Relaxed structures: F-43m BP(111)B on R-3m YOF(0001)

4 cells of BP(111)B on 3 of YOF(0001), with [1-10] along [10-10]; the film is strained by +2.4% and +2.4% in the plane and −0.5% along its normal. The learned potential PET-MAD placed the film on the substrate, for up to three pairs of terminations. DFT then relaxed up to 6 Å on each side of the interface, with the rest of the substrate held and the rest of the film rigid, and the same atoms of each slab alone.

The interface (36 B, 18 F, 18 O, 36 P and 18 Y atoms), relaxed in r2SCAN+rVV10:
126
Lattice="0 6.5576 0 -5.6791 -3.2788 0 0 0 56" pbc="T T F"
F -3.784 -2.182 7.272
F -5.676 1.097 7.272
F -1.891 1.097 7.272
Y -1.893 -1.093 8.334
Y -3.786 2.186 8.334
Y 0 2.185 8.334
O -3.784 0 8.905
O -5.678 3.279 8.905
O -1.892 3.279 8.905
O -1.893 -1.092 10.59
O -3.786 2.186 10.59
O 0.001 2.186 10.59
Y -3.787 0.001 11.153
Y -0.001 0.001 11.153
Y -1.894 3.279 11.153
F -3.786 -2.186 12.212
F -1.893 1.093 12.212
F 0 4.372 12.212
F -3.786 0 13.568
F 0 0 13.568
F -1.893 3.279 13.568
Y -3.786 -2.186 14.615
Y -1.893 1.093 14.615
Y 0 4.372 14.615
O -1.893 -1.093 15.17
O -3.786 2.186 15.17
O 0 2.186 15.17
O -3.786 -2.186 16.887
O -1.893 1.093 16.887
O 0 4.372 16.887
Y -1.893 -1.093 17.443
Y -3.786 2.186 17.443
Y 0 2.186 17.443
F -3.786 0 18.489
F 0 0 18.489
F -1.893 3.279 18.489
F -1.895 -1.092 19.85
F -3.784 2.187 19.85
F 0 2.184 19.85
Y -3.789 -0.01 20.898
Y -5.669 3.282 20.898
Y -1.901 3.286 20.897
O 0 4.372 21.447
O -3.786 -2.186 21.467
O -1.893 1.093 21.456
O -3.802 -0.005 23.144
O -5.666 3.268 23.144
O -1.89 3.295 23.144
Y -1.893 1.093 23.682
Y 0 4.372 23.689
Y -3.786 -2.186 23.756
F -1.905 -1.043 24.749
F -3.736 2.173 24.75
F -0.037 2.15 24.75
B -5.677 1.103 26.93
P -3.784 -2.176 27.442
P -3.858 1.099 27.684
P -0.91 2.807 27.684
P -0.905 5.958 27.685
B -5.592 -2.174 28.227
B -2.878 -0.612 28.228
B -2.882 2.815 28.226
B -5.677 1.102 28.635
P -5.676 -2.176 30.247
P -2.837 -0.538 30.247
P -2.839 2.742 30.246
P -5.678 1.102 30.465
B -4.718 -0.558 30.949
B -1.891 1.103 30.91
B -4.718 2.763 30.949
B -1.916 4.38 30.949
P -4.731 -0.538 32.907
P -1.891 1.102 32.907
P -4.731 2.741 32.907
P -1.891 4.381 32.907
B -3.784 -2.177 33.544
B -0.944 -0.538 33.544
B -3.784 1.102 33.544
B -0.944 2.741 33.544
P -3.784 -2.177 35.508
P -0.945 -0.538 35.508
P -3.784 1.102 35.508
P -0.945 2.741 35.508
B -5.677 -2.177 36.145
B -2.837 -0.538 36.145
B -5.677 1.102 36.145
B -2.837 2.741 36.145
P -5.677 -2.177 38.108
P -2.838 -0.538 38.108
P -5.677 1.102 38.108
P -2.838 2.741 38.108
B -4.731 -0.538 38.746
B -1.891 1.102 38.746
B -4.731 2.741 38.746
B -1.891 4.381 38.746
P -4.731 -0.538 40.709
P -1.891 1.102 40.709
P -4.731 2.741 40.709
P -1.891 4.381 40.709
B -3.784 -2.177 41.347
B -0.944 -0.538 41.347
B -3.784 1.102 41.347
B -0.944 2.741 41.347
P -3.784 -2.177 43.31
P -0.945 -0.538 43.31
P -3.784 1.102 43.31
P -0.945 2.741 43.31
B -5.677 -2.177 43.947
B -2.837 -0.538 43.947
B -5.677 1.102 43.947
B -2.837 2.741 43.947
P -2.838 -0.539 45.915
P -0.003 1.106 45.91
P -2.832 2.739 45.91
P -0.002 4.375 45.909
B -4.732 2.741 46.505
B -4.738 -0.539 46.553
B -1.889 1.105 46.555
B -1.888 4.373 46.553
P -4.738 2.746 48.545
P -4.787 -0.532 48.599
P -1.873 1.149 48.6
P -1.877 4.351 48.595
B -3.758 -2.112 48.762
B -1.016 -0.53 48.764
B -3.757 1.05 48.764

The strained slab of F-43m BP(111)B alone (36 B and 36 P atoms), relaxed in r2SCAN+rVV10:
72
Lattice="0 6.5576 0 -5.6791 -3.2788 0 0 0 35.84" pbc="T T F"
B -5.677 1.101 6.987
P -3.784 -2.179 7.548
P -3.856 1.1 7.768
P -0.908 2.802 7.768
P -0.908 5.957 7.768
B -5.591 -2.178 8.327
B -2.881 -0.614 8.326
B -2.88 2.814 8.326
B -5.676 1.101 8.705
P -2.837 -0.538 10.339
P -0.001 1.1 10.34
P -2.837 2.737 10.339
P -5.678 1.1 10.541
B -4.72 -0.56 11.036
B -1.892 1.099 11.006
B -4.719 2.76 11.036
B -1.915 4.378 11.036
P -4.732 -0.541 12.996
P -1.892 1.099 12.996
P -4.732 2.738 12.996
P -1.892 4.378 12.996
B -3.785 -2.18 13.633
B -0.945 -0.54 13.633
B -3.785 1.099 13.633
B -0.945 2.738 13.633
P -3.785 -2.18 15.597
P -0.946 -0.54 15.597
P -3.785 1.099 15.597
P -0.946 2.738 15.597
B -5.678 -2.18 16.234
B -2.838 -0.54 16.234
B -5.678 1.099 16.234
B -2.838 2.738 16.234
P -5.678 -2.18 18.197
P -2.839 -0.541 18.197
P -5.678 1.099 18.197
P -2.839 2.738 18.197
B -4.731 -0.54 18.835
B -1.892 1.099 18.835
B -4.731 2.738 18.835
B -1.892 4.378 18.835
P -4.732 -0.541 20.798
P -1.892 1.099 20.798
P -4.732 2.738 20.798
P -1.892 4.378 20.798
B -3.785 -2.18 21.436
B -0.945 -0.54 21.436
B -3.785 1.099 21.436
B -0.945 2.738 21.436
P -3.785 -2.18 23.399
P -0.946 -0.54 23.399
P -3.785 1.099 23.399
P -0.946 2.738 23.399
B -5.678 -2.18 24.036
B -2.838 -0.54 24.036
B -5.678 1.099 24.036
B -2.838 2.738 24.036
P -2.839 -0.542 26.004
P -0.003 1.103 25.998
P -2.833 2.736 25.999
P -0.003 4.372 25.998
B -4.739 -0.542 26.642
B -1.889 1.102 26.644
B -4.733 2.738 26.594
B -1.889 4.37 26.642
P -4.739 2.743 28.634
P -4.788 -0.535 28.688
P -1.874 1.146 28.689
P -1.878 4.348 28.684
B -3.759 -2.115 28.851
B -1.017 -0.532 28.853
B -3.758 1.047 28.853

The interface (36 B, 18 F, 18 O, 36 P and 18 Y atoms), relaxed in r2SCAN+rVV10:
126
Lattice="0 6.5576 0 -5.6791 -3.2788 0 0 0 56" pbc="T T F"
F -3.784 -2.182 6.594
F -5.676 1.097 6.594
F -1.891 1.097 6.594
Y -1.893 -1.093 7.657
Y -3.786 2.186 7.657
Y 0 2.185 7.657
O -3.784 0 8.228
O -5.678 3.279 8.228
O -1.892 3.279 8.228
O -1.893 -1.092 9.913
O -3.786 2.186 9.913
O 0.001 2.186 9.913
Y -3.787 0.001 10.475
Y -0.001 0.001 10.475
Y -1.894 3.279 10.475
F -3.786 -2.186 11.535
F -1.893 1.093 11.535
F 0 4.372 11.535
F -3.786 0 12.891
F 0 0 12.891
F -1.893 3.279 12.891
Y -3.786 -2.186 13.937
Y -1.893 1.093 13.937
Y 0 4.372 13.937
O -1.893 -1.093 14.493
O -3.786 2.186 14.493
O 0 2.186 14.493
O -3.786 -2.186 16.21
O -1.893 1.093 16.21
O 0 4.372 16.21
Y -1.893 -1.093 16.766
Y -3.786 2.186 16.766
Y 0 2.186 16.766
F -3.786 0 17.812
F 0 0 17.812
F -1.893 3.279 17.812
F -1.893 -1.093 19.175
F -3.786 2.186 19.178
F 0 2.186 19.177
Y -5.677 -3.278 20.223
Y -3.786 0.002 20.223
Y -1.893 3.279 20.223
O -3.784 -2.182 20.785
O -1.891 1.091 20.785
O -0.003 4.373 20.785
O -3.788 0.009 22.472
O -5.669 3.278 22.472
O -1.898 3.273 22.472
Y -1.896 1.091 23.036
Y -3.781 4.371 23.036
Y 0 4.378 23.037
F -5.678 -1.092 24.044
F -1.892 -1.091 24.037
F -3.785 2.187 24.141
P -3.839 -1.095 26.432
P -0.92 0.601 26.432
P -0.909 3.784 26.431
B -5.676 -1.089 27.229
B -2.594 0.118 27.22
B -2.583 4.255 27.219
B -0.49 5.474 27.22
P -5.676 -1.088 29.136
P -2.843 0.558 29.108
P -5.664 2.194 29.108
P -2.839 3.821 29.107
B -4.73 -2.722 29.752
B -1.888 -1.088 29.759
B -4.732 0.548 29.752
B -1.886 2.19 29.752
P -4.727 -2.726 31.722
P -1.888 -1.087 31.722
P -4.727 0.553 31.722
P -1.888 2.192 31.722
B -3.78 -1.087 32.359
B -0.941 0.553 32.359
B -3.78 2.192 32.359
B -0.941 3.832 32.359
P -3.781 -1.087 34.322
P -0.941 0.553 34.322
P -3.781 2.192 34.322
P -0.941 3.831 34.322
B -5.673 -1.087 34.96
B -2.834 0.553 34.96
B -5.673 2.192 34.96
B -2.834 3.832 34.96
P -5.674 -1.087 36.923
P -2.834 0.553 36.923
P -5.674 2.192 36.923
P -2.834 3.831 36.923
B -4.727 -2.726 37.561
B -1.887 -1.087 37.561
B -4.727 0.553 37.561
B -1.887 2.192 37.561
P -4.727 -2.726 39.524
P -1.888 -1.087 39.524
P -4.727 0.553 39.524
P -1.888 2.192 39.524
B -3.78 -1.087 40.161
B -0.941 0.553 40.161
B -3.78 2.192 40.161
B -0.941 3.832 40.161
P -3.781 -1.087 42.125
P -0.941 0.553 42.125
P -3.781 2.192 42.125
P -0.941 3.831 42.125
B -5.673 -1.087 42.762
B -2.834 0.553 42.762
B -5.673 2.192 42.762
B -2.834 3.832 42.762
P -2.813 0.55 44.718
P -0.009 2.171 44.717
P -0.008 5.488 44.718
P -2.837 3.831 44.777
B -4.73 0.549 45.142
B -4.727 -2.728 45.422
B -1.891 -1.091 45.421
B -1.893 2.194 45.419
P -4.733 0.553 47.003
P -4.727 -2.724 47.522
P -1.894 -1.087 47.52
P -1.897 2.199 47.518
B -0.946 0.557 47.719
B -3.887 -0.904 47.981
B -3.89 2.012 47.98
B -0.739 3.833 47.978
P -4.728 0.555 49.378

The strained slab of F-43m BP(111)B alone (36 B and 36 P atoms), relaxed in r2SCAN+rVV10:
72
Lattice="0 6.5576 0 -5.6791 -3.2788 0 0 0 36" pbc="T T F"
P -3.836 -1.088 6.54
P -0.912 0.599 6.541
P -0.912 3.78 6.541
B -5.673 -1.089 7.341
B -2.591 0.131 7.323
B -2.592 4.249 7.323
B -0.478 5.469 7.324
P -5.673 -1.088 9.247
P -2.841 0.563 9.212
P -5.659 2.19 9.213
P -2.84 3.818 9.212
B -4.728 -2.724 9.857
B -1.887 -1.088 9.857
B -4.729 0.547 9.858
B -1.883 2.191 9.857
P -4.727 -2.728 11.825
P -1.887 -1.089 11.825
P -4.727 0.551 11.825
P -1.887 2.19 11.825
B -3.78 -1.089 12.463
B -0.941 0.551 12.463
B -3.78 2.19 12.463
B -0.941 3.83 12.463
P -3.78 -1.089 14.426
P -0.941 0.551 14.426
P -3.78 2.19 14.426
P -0.941 3.83 14.426
B -5.673 -1.089 15.063
B -2.834 0.551 15.063
B -5.673 2.19 15.063
B -2.834 3.83 15.063
P -5.673 -1.089 17.027
P -2.834 0.551 17.027
P -5.673 2.19 17.027
P -2.834 3.83 17.027
B -4.727 -2.728 17.664
B -1.887 -1.089 17.664
B -4.727 0.551 17.664
B -1.887 2.19 17.664
P -4.727 -2.728 19.628
P -1.887 -1.089 19.628
P -4.727 0.551 19.628
P -1.887 2.19 19.628
B -3.78 -1.089 20.265
B -0.941 0.551 20.265
B -3.78 2.19 20.265
B -0.941 3.83 20.265
P -3.78 -1.089 22.228
P -0.941 0.551 22.228
P -3.78 2.19 22.228
P -0.941 3.83 22.228
B -5.673 -1.089 22.866
B -2.834 0.551 22.866
B -5.673 2.19 22.866
B -2.834 3.83 22.866
P -2.813 0.548 24.822
P -0.009 2.169 24.821
P -0.007 5.487 24.822
P -2.836 3.829 24.88
B -4.729 0.547 25.245
B -4.727 -2.729 25.526
B -1.892 2.192 25.522
B -1.89 5.464 25.525
P -4.732 0.551 27.106
P -4.726 -2.725 27.625
P -1.894 -1.089 27.623
P -1.896 2.197 27.621
B -0.946 0.555 27.823
B -3.887 -0.906 28.085
B -3.89 2.01 28.083
B -0.738 3.831 28.082
P -4.728 0.553 29.481
